Relaxed structures: P-6m2 GaSe(0001) on Pmc21 ScAlN2(010) [wurtzite (10-10)]

5 cells of GaSe(0001) on 4 of ScAlN2(010), with [10-10] along [100]; the film is strained by +5.0% and +2.0% in the plane and −2.1% along its normal. The learned potential PET-MAD placed the film on the substrate, for up to three pairs of terminations. DFT then relaxed up to 6 Å on each side of the interface, with the rest of the substrate held and the rest of the film rigid, and the same atoms of each slab alone.

The interface (32 Al, 40 Ga, 64 N, 32 Sc and 40 Se atoms), relaxed in r2SCAN+rVV10:
208
Lattice="-6.6435 0 0 -3.3217 -9.8678 0 0 0 67.2" pbc="T T F"
Sc -6.649 -4.965 7.432
Sc -3.327 -4.965 7.432
Sc -6.649 -0.031 7.432
Sc -3.327 -0.031 7.432
N -6.65 -7.006 7.457
N -3.328 -7.006 7.457
N -6.65 -2.072 7.457
N -3.328 -2.072 7.457
Al -8.311 -7.435 8.294
Al -4.989 -7.435 8.294
Al -4.989 -2.501 8.294
Al -1.668 -2.501 8.294
N -8.311 -9.357 8.438
N -4.989 -9.357 8.438
N -4.989 -4.423 8.438
N -1.667 -4.423 8.438
N -8.31 -6.898 10.108
N -4.988 -6.898 10.108
N -4.988 -1.964 10.108
N -1.666 -1.964 10.108
Al -8.309 -5.023 10.228
Al -4.988 -5.023 10.228
Al -4.988 -0.09 10.228
Al -1.666 -0.09 10.228
N -6.648 -9.559 11.133
N -3.326 -9.559 11.133
N -6.648 -4.625 11.133
N -3.326 -4.625 11.133
Sc -6.647 -7.395 11.18
Sc -3.325 -7.395 11.18
Sc -6.647 -2.461 11.18
Sc -3.325 -2.461 11.18
Sc -6.644 -9.865 13.249
Sc -3.322 -9.865 13.249
Sc -6.644 -4.931 13.249
Sc -3.322 -4.931 13.249
N -6.644 -7.093 13.297
N -3.322 -7.093 13.297
N -6.644 -2.159 13.297
N -3.322 -2.159 13.297
Al -8.304 -7.493 14.224
Al -4.983 -7.493 14.224
Al -4.983 -2.559 14.224
Al -1.661 -2.559 14.224
N -8.304 -9.371 14.343
N -4.983 -9.371 14.343
N -4.983 -4.437 14.343
N -1.661 -4.437 14.343
N -8.304 -6.904 15.996
N -4.983 -6.904 15.996
N -4.983 -1.97 15.996
N -1.661 -1.97 15.996
Al -8.304 -5.026 16.114
Al -4.983 -5.026 16.114
Al -4.983 -0.092 16.114
Al -1.661 -0.092 16.114
N -6.644 -9.56 17.042
N -3.322 -9.56 17.042
N -6.644 -4.626 17.042
N -3.322 -4.626 17.042
Sc -6.644 -7.398 17.09
Sc -3.322 -7.398 17.09
Sc -6.644 -2.464 17.09
Sc -3.322 -2.464 17.09
Sc -6.644 -9.865 19.165
Sc -3.322 -9.865 19.165
N -6.644 -7.093 19.213
N -3.322 -7.093 19.213
Sc -6.644 -4.931 19.165
Sc -3.322 -4.931 19.165
N -6.644 -2.159 19.213
N -3.322 -2.159 19.213
Al -8.304 -7.493 20.14
Al -4.983 -7.493 20.14
Al -4.983 -2.559 20.14
Al -1.661 -2.559 20.14
N -8.304 -9.371 20.259
N -4.983 -9.371 20.259
N -4.983 -4.437 20.259
N -1.661 -4.437 20.259
N -8.304 -6.904 21.911
N -4.983 -6.904 21.911
N -4.983 -1.97 21.911
N -1.661 -1.97 21.911
Al -8.304 -5.026 22.03
Al -4.983 -5.026 22.03
Al -4.983 -0.092 22.03
Al -1.661 -0.092 22.03
N -6.644 -9.56 22.957
N -3.322 -9.56 22.957
Sc -6.644 -7.398 23.005
Sc -3.322 -7.398 23.005
N -6.644 -4.626 22.957
N -3.322 -4.626 22.957
Sc -6.644 -2.464 23.005
Sc -3.322 -2.464 23.005
Sc -6.646 -9.864 25.075
Sc -3.323 -9.864 25.075
N -6.646 -7.089 25.126
N -3.323 -7.089 25.126
Sc -6.646 -4.931 25.074
Sc -3.323 -4.931 25.075
N -6.647 -2.154 25.126
N -3.322 -2.155 25.125
Al -8.306 -7.493 26.046
Al -4.984 -7.497 26.041
Al -4.984 -2.562 26.034
Al -1.663 -2.56 26.049
N -8.306 -9.368 26.15
N -4.985 -9.375 26.147
N -4.985 -4.439 26.147
N -1.663 -4.438 26.149
N -8.308 -6.901 27.843
N -4.983 -6.906 27.83
N -4.983 -1.963 27.82
N -1.668 -1.971 27.849
Al -8.309 -4.984 27.95
Al -4.984 -4.992 27.949
Al -1.666 -0.056 27.95
Al -4.983 -0.046 27.952
N -6.644 -9.463 28.785
N -3.326 -9.479 28.782
N -6.643 -4.536 28.782
N -3.329 -4.536 28.779
Sc -6.639 -7.415 28.886
Sc -3.325 -7.431 28.884
Sc -6.628 -2.485 28.876
Sc -3.342 -2.489 28.878
Se -1.736 -0.529 31.448
Se -8.391 -8.304 31.501
Se -5.079 -6.448 31.488
Se -1.724 -4.405 31.46
Se -5.082 -2.441 31.53
Ga -3.992 -8.411 32.607
Ga -7.321 -6.357 32.648
Ga -3.928 -4.442 32.563
Ga -3.939 -0.455 32.572
Ga -7.364 -2.458 32.674
Ga -4.001 -4.434 35.028
Ga -3.994 -0.47 35.034
Ga -3.989 -8.387 35.055
Ga -7.3 -6.39 35.075
Ga -7.296 -2.457 35.088
Se -8.4 -8.375 36.148
Se -5.078 -6.402 36.148
Se -1.756 -4.428 36.148
Se -5.078 -2.454 36.148
Se -1.756 -0.481 36.148
Se -3.984 -8.374 39.355
Se -7.305 -6.4 39.355
Se -3.984 -4.427 39.355
Se -7.305 -2.453 39.355
Se -3.984 -0.48 39.355
Ga -6.213 -8.375 40.457
Ga -2.892 -6.401 40.457
Ga -6.213 -4.428 40.457
Ga -2.892 -2.454 40.457
Ga -6.213 -0.481 40.457
Ga -6.213 -8.378 42.89
Ga -2.892 -6.405 42.89
Ga -6.213 -4.431 42.89
Ga -2.892 -2.458 42.89
Ga -6.213 -0.484 42.89
Se -3.984 -8.378 43.989
Se -7.305 -6.404 43.989
Se -3.984 -4.431 43.989
Se -7.305 -2.457 43.989
Se -3.984 -0.484 43.989
Se -8.4 -8.37 47.2
Se -5.078 -6.396 47.2
Se -1.757 -4.422 47.2
Se -5.078 -2.449 47.2
Se -1.757 -0.475 47.2
Ga -3.987 -8.37 48.304
Ga -7.308 -6.397 48.304
Ga -3.987 -4.423 48.304
Ga -7.308 -2.45 48.304
Ga -3.987 -0.476 48.304
Ga -3.986 -8.375 50.739
Ga -7.308 -6.402 50.739
Ga -3.986 -4.428 50.739
Ga -7.308 -2.454 50.739
Ga -3.986 -0.481 50.739
Se -8.4 -8.375 51.842
Se -5.078 -6.402 51.842
Se -1.756 -4.428 51.842
Se -5.078 -2.454 51.842
Se -1.756 -0.481 51.842
Se -3.984 -8.374 55.049
Se -7.305 -6.4 55.049
Se -3.984 -4.427 55.049
Se -7.305 -2.453 55.049
Se -3.984 -0.48 55.049
Ga -6.213 -8.375 56.151
Ga -2.892 -6.402 56.151
Ga -6.213 -4.428 56.151
Ga -2.892 -2.454 56.151
Ga -6.213 -0.481 56.151
Ga -6.22 -8.374 58.596
Ga -2.898 -6.4 58.596
Ga -6.22 -4.426 58.596
Ga -2.898 -2.453 58.596
Ga -6.22 -0.479 58.596
Se -3.989 -8.373 59.699
Se -7.31 -6.399 59.699
Se -3.989 -4.426 59.699
Se -7.31 -2.452 59.699
Se -3.989 -0.478 59.699

The strained slab of P-6m2 GaSe(0001) alone (40 Ga and 40 Se atoms), relaxed in r2SCAN+rVV10:
80
Lattice="-6.6435 0 0 -3.3217 -9.8678 0 0 0 43.2" pbc="T T F"
Se -8.398 -8.366 7.499
Se -5.076 -6.392 7.499
Se -1.754 -4.419 7.499
Se -5.076 -2.445 7.499
Se -1.754 -0.472 7.499
Ga -3.986 -8.367 8.603
Ga -7.307 -6.393 8.603
Ga -3.986 -4.42 8.603
Ga -7.307 -2.446 8.603
Ga -3.986 -0.473 8.603
Ga -3.981 -8.368 11.048
Ga -7.302 -6.395 11.048
Ga -3.981 -4.421 11.048
Ga -7.302 -2.448 11.048
Ga -3.981 -0.474 11.048
Se -8.394 -8.366 12.15
Se -5.072 -6.393 12.15
Se -1.75 -4.419 12.15
Se -5.072 -2.446 12.15
Se -1.75 -0.472 12.15
Se -3.978 -8.365 15.357
Se -7.3 -6.392 15.357
Se -3.978 -4.418 15.357
Se -7.3 -2.445 15.357
Se -3.978 -0.471 15.357
Ga -6.208 -8.366 16.459
Ga -2.886 -6.393 16.459
Ga -6.208 -4.419 16.459
Ga -2.886 -2.446 16.459
Ga -6.208 -0.472 16.459
Ga -6.208 -8.37 18.892
Ga -2.886 -6.396 18.892
Ga -6.208 -4.423 18.892
Ga -2.886 -2.449 18.892
Ga -6.208 -0.476 18.892
Se -3.978 -8.369 19.991
Se -7.3 -6.396 19.991
Se -3.978 -4.422 19.991
Se -7.3 -2.449 19.991
Se -3.978 -0.475 19.991
Se -8.394 -8.361 23.202
Se -5.073 -6.387 23.202
Se -1.751 -4.414 23.202
Se -5.073 -2.44 23.202
Se -1.751 -0.467 23.202
Ga -3.981 -8.362 24.306
Ga -7.303 -6.388 24.306
Ga -3.981 -4.415 24.306
Ga -7.303 -2.441 24.306
Ga -3.981 -0.468 24.306
Ga -3.981 -8.367 26.741
Ga -7.302 -6.393 26.741
Ga -3.981 -4.419 26.741
Ga -7.302 -2.446 26.741
Ga -3.981 -0.472 26.741
Se -8.394 -8.366 27.844
Se -5.072 -6.393 27.844
Se -1.75 -4.419 27.844
Se -5.072 -2.446 27.844
Se -1.75 -0.472 27.844
Se -3.978 -8.365 31.051
Se -7.3 -6.392 31.051
Se -3.978 -4.418 31.051
Se -7.3 -2.445 31.051
Se -3.978 -0.471 31.051
Ga -6.207 -8.367 32.153
Ga -2.886 -6.393 32.153
Ga -6.207 -4.42 32.153
Ga -2.886 -2.446 32.153
Ga -6.207 -0.472 32.153
Ga -6.214 -8.365 34.598
Ga -2.892 -6.391 34.598
Ga -6.214 -4.418 34.598
Ga -2.892 -2.444 34.598
Ga -6.214 -0.471 34.598
Se -3.983 -8.364 35.701
Se -7.304 -6.391 35.701
Se -3.983 -4.417 35.701
Se -7.304 -2.443 35.701
Se -3.983 -0.47 35.701

The interface (32 Al, 40 Ga, 64 N, 32 Sc and 40 Se atoms), relaxed in r2SCAN+rVV10:
208
Lattice="-6.6435 0 0 -3.3217 -9.8678 0 0 0 67.2" pbc="T T F"
Sc -6.649 -4.965 7.431
Sc -3.327 -4.965 7.431
Sc -6.649 -0.031 7.431
Sc -3.327 -0.031 7.431
N -6.65 -7.006 7.457
N -3.328 -7.006 7.457
N -6.65 -2.072 7.457
N -3.328 -2.072 7.457
Al -8.311 -7.435 8.294
Al -4.989 -7.435 8.294
Al -4.989 -2.501 8.294
Al -1.668 -2.501 8.294
N -8.311 -9.357 8.438
N -4.989 -9.357 8.438
N -4.989 -4.423 8.438
N -1.667 -4.423 8.438
N -8.31 -6.898 10.108
N -4.988 -6.898 10.108
N -4.988 -1.964 10.108
N -1.666 -1.964 10.108
Al -8.309 -5.023 10.228
Al -4.988 -5.023 10.228
Al -4.988 -0.09 10.228
Al -1.666 -0.09 10.228
N -6.648 -9.559 11.133
N -3.326 -9.559 11.133
N -6.648 -4.625 11.133
N -3.326 -4.625 11.133
Sc -6.647 -7.395 11.18
Sc -3.325 -7.395 11.18
Sc -6.647 -2.461 11.18
Sc -3.325 -2.461 11.18
Sc -6.644 -9.865 13.249
Sc -3.322 -9.865 13.249
Sc -6.644 -4.931 13.249
Sc -3.322 -4.931 13.249
N -6.644 -7.093 13.297
N -3.322 -7.093 13.297
N -6.644 -2.159 13.297
N -3.322 -2.159 13.297
Al -8.304 -7.493 14.224
Al -4.983 -7.493 14.224
Al -4.983 -2.559 14.224
Al -1.661 -2.559 14.224
N -8.304 -9.371 14.343
N -4.983 -9.371 14.343
N -4.983 -4.437 14.343
N -1.661 -4.437 14.343
N -8.304 -6.904 15.995
N -4.983 -6.904 15.995
N -4.983 -1.97 15.995
N -1.661 -1.97 15.995
Al -8.304 -5.026 16.114
Al -4.983 -5.026 16.114
Al -4.983 -0.092 16.114
Al -1.661 -0.092 16.114
N -6.644 -9.56 17.042
N -3.322 -9.56 17.042
N -6.644 -4.626 17.042
N -3.322 -4.626 17.042
Sc -6.644 -7.398 17.089
Sc -3.322 -7.398 17.089
Sc -6.644 -2.464 17.089
Sc -3.322 -2.464 17.089
Sc -6.644 -9.865 19.165
Sc -3.322 -9.865 19.165
N -6.644 -7.093 19.213
N -3.322 -7.093 19.213
Sc -6.644 -4.931 19.165
Sc -3.322 -4.931 19.165
N -6.644 -2.159 19.213
N -3.322 -2.159 19.213
Al -8.304 -7.493 20.14
Al -4.983 -7.493 20.14
Al -4.983 -2.559 20.14
Al -1.661 -2.559 20.14
N -8.304 -9.371 20.259
N -4.983 -9.371 20.259
N -4.983 -4.437 20.259
N -1.661 -4.437 20.259
N -8.304 -6.904 21.911
N -4.983 -6.904 21.911
N -4.983 -1.97 21.911
N -1.661 -1.97 21.911
Al -8.304 -5.026 22.03
Al -4.983 -5.026 22.03
Al -4.983 -0.092 22.03
Al -1.661 -0.092 22.03
N -6.644 -9.56 22.957
N -3.322 -9.56 22.957
Sc -6.644 -7.398 23.005
Sc -3.322 -7.398 23.005
N -6.644 -4.626 22.957
N -3.322 -4.626 22.957
Sc -6.644 -2.464 23.005
Sc -3.322 -2.464 23.005
Sc -9.962 -9.864 25.075
Sc -6.642 -9.864 25.075
N -6.642 -7.088 25.127
N -3.318 -7.089 25.126
Sc -6.642 -4.931 25.075
Sc -3.319 -4.932 25.075
N -6.643 -2.155 25.126
N -3.318 -2.155 25.125
Al -8.302 -7.492 26.048
Al -4.98 -7.496 26.041
Al -4.98 -2.563 26.034
Al -1.659 -2.561 26.048
N -8.301 -9.368 26.149
N -4.98 -9.374 26.147
N -4.981 -4.439 26.148
N -1.658 -4.439 26.149
N -8.304 -6.902 27.847
N -4.978 -6.906 27.831
N -4.979 -1.963 27.82
N -1.662 -1.972 27.846
Al -1.661 -0.057 27.948
Al -8.304 -4.984 27.951
Al -4.979 -4.991 27.951
Al -4.979 -0.046 27.951
N -6.639 -9.467 28.784
N -3.322 -9.482 28.782
N -6.638 -4.535 28.783
N -3.324 -4.532 28.78
Sc -6.633 -7.419 28.886
Sc -3.323 -7.435 28.885
Sc -6.624 -2.483 28.876
Sc -3.336 -2.484 28.878
Se -8.38 -8.385 31.499
Se -5.072 -6.527 31.495
Se -1.716 -4.495 31.457
Se -5.074 -2.517 31.532
Se -1.729 -0.614 31.45
Ga -3.976 -8.492 32.603
Ga -3.917 -4.522 32.562
Ga -3.934 -0.534 32.577
Ga -7.318 -6.441 32.655
Ga -7.354 -2.546 32.671
Ga -3.99 -4.516 35.028
Ga -3.982 -0.552 35.038
Ga -3.979 -8.47 35.054
Ga -7.288 -6.474 35.079
Ga -7.286 -2.541 35.087
Se -8.389 -8.458 36.149
Se -5.067 -6.484 36.149
Se -1.745 -4.511 36.149
Se -5.067 -2.537 36.149
Se -1.745 -0.563 36.149
Se -6.162 -8.449 39.359
Se -2.84 -6.476 39.359
Se -6.162 -4.502 39.359
Se -2.84 -2.529 39.359
Se -6.162 -0.555 39.359
Ga -8.392 -8.45 40.464
Ga -5.07 -6.477 40.464
Ga -1.748 -4.503 40.464
Ga -5.07 -2.53 40.464
Ga -1.748 -0.556 40.464
Ga -8.392 -8.455 42.898
Ga -5.07 -6.481 42.898
Ga -1.748 -4.508 42.898
Ga -5.07 -2.534 42.898
Ga -1.748 -0.561 42.898
Se -6.161 -8.455 44.001
Se -2.839 -6.481 44.001
Se -6.161 -4.508 44.001
Se -2.84 -2.534 44.001
Se -6.161 -0.56 44.001
Se -8.389 -8.454 47.208
Se -5.067 -6.48 47.208
Se -1.745 -4.506 47.208
Se -5.067 -2.533 47.208
Se -1.745 -0.559 47.208
Ga -3.975 -8.455 48.31
Ga -7.297 -6.481 48.31
Ga -3.975 -4.508 48.31
Ga -7.297 -2.534 48.31
Ga -3.975 -0.56 48.31
Ga -3.975 -8.458 50.743
Ga -7.297 -6.485 50.743
Ga -3.975 -4.511 50.743
Ga -7.297 -2.537 50.743
Ga -3.975 -0.564 50.743
Se -8.389 -8.458 51.842
Se -5.067 -6.484 51.842
Se -1.745 -4.511 51.842
Se -5.067 -2.537 51.842
Se -1.745 -0.563 51.842
Se -6.162 -8.449 55.053
Se -2.84 -6.476 55.053
Se -6.162 -4.502 55.053
Se -2.84 -2.529 55.053
Se -6.162 -0.555 55.053
Ga -8.392 -8.45 56.155
Ga -5.07 -6.477 56.155
Ga -1.748 -4.503 56.155
Ga -5.07 -2.53 56.155
Ga -1.748 -0.556 56.155
Ga -8.397 -8.449 58.6
Ga -5.075 -6.476 58.6
Ga -1.754 -4.502 58.6
Ga -5.076 -2.529 58.6
Ga -1.754 -0.555 58.6
Se -6.166 -8.448 59.703
Se -2.845 -6.475 59.703
Se -6.166 -4.501 59.703
Se -2.845 -2.528 59.703
Se -6.166 -0.554 59.703

The strained slab of P-6m2 GaSe(0001) alone (40 Ga and 40 Se atoms), relaxed in r2SCAN+rVV10:
80
Lattice="-6.6435 0 0 -3.3217 -9.8678 0 0 0 43.2" pbc="T T F"
Se -8.387 -8.454 7.498
Se -5.066 -6.48 7.498
Se -1.744 -4.507 7.498
Se -5.066 -2.533 7.498
Se -1.744 -0.56 7.498
Ga -3.975 -8.455 8.602
Ga -7.297 -6.481 8.602
Ga -3.975 -4.508 8.602
Ga -7.297 -2.534 8.602
Ga -3.975 -0.56 8.602
Ga -3.969 -8.456 11.045
Ga -7.291 -6.482 11.045
Ga -3.969 -4.509 11.045
Ga -7.291 -2.535 11.045
Ga -3.969 -0.562 11.045
Se -8.383 -8.454 12.148
Se -5.061 -6.481 12.148
Se -1.739 -4.507 12.148
Se -5.061 -2.533 12.148
Se -1.739 -0.56 12.148
Se -6.156 -8.446 15.359
Se -2.834 -6.472 15.359
Se -6.156 -4.499 15.359
Se -2.834 -2.525 15.359
Se -6.156 -0.552 15.359
Ga -8.386 -8.447 16.463
Ga -5.064 -6.473 16.463
Ga -1.742 -4.5 16.463
Ga -5.064 -2.526 16.463
Ga -1.742 -0.552 16.463
Ga -8.386 -8.451 18.898
Ga -5.064 -6.478 18.898
Ga -1.742 -4.504 18.898
Ga -5.064 -2.531 18.898
Ga -1.742 -0.557 18.898
Se -6.155 -8.451 20.001
Se -2.833 -6.478 20.001
Se -6.155 -4.504 20.001
Se -2.833 -2.531 20.001
Se -6.155 -0.557 20.001
Se -8.383 -8.45 23.208
Se -5.061 -6.476 23.208
Se -1.739 -4.503 23.208
Se -5.061 -2.529 23.208
Se -1.739 -0.556 23.208
Ga -3.969 -8.451 24.31
Ga -7.291 -6.478 24.31
Ga -3.969 -4.504 24.31
Ga -7.291 -2.53 24.31
Ga -3.969 -0.557 24.31
Ga -3.969 -8.455 26.743
Ga -7.291 -6.481 26.743
Ga -3.969 -4.508 26.743
Ga -7.291 -2.534 26.743
Ga -3.969 -0.56 26.743
Se -8.383 -8.454 27.842
Se -5.061 -6.481 27.842
Se -1.739 -4.507 27.842
Se -5.061 -2.533 27.842
Se -1.739 -0.56 27.842
Se -6.156 -8.446 31.052
Se -2.834 -6.472 31.052
Se -6.156 -4.499 31.052
Se -2.834 -2.525 31.052
Se -6.156 -0.552 31.052
Ga -8.386 -8.447 32.155
Ga -5.064 -6.473 32.155
Ga -1.742 -4.5 32.155
Ga -5.064 -2.526 32.155
Ga -1.742 -0.553 32.155
Ga -8.391 -8.446 34.599
Ga -5.069 -6.472 34.599
Ga -1.748 -4.499 34.599
Ga -5.069 -2.525 34.599
Ga -1.748 -0.551 34.599
Se -6.16 -8.445 35.702
Se -2.838 -6.471 35.702
Se -6.16 -4.498 35.702
Se -2.838 -2.524 35.702
Se -6.16 -0.551 35.702
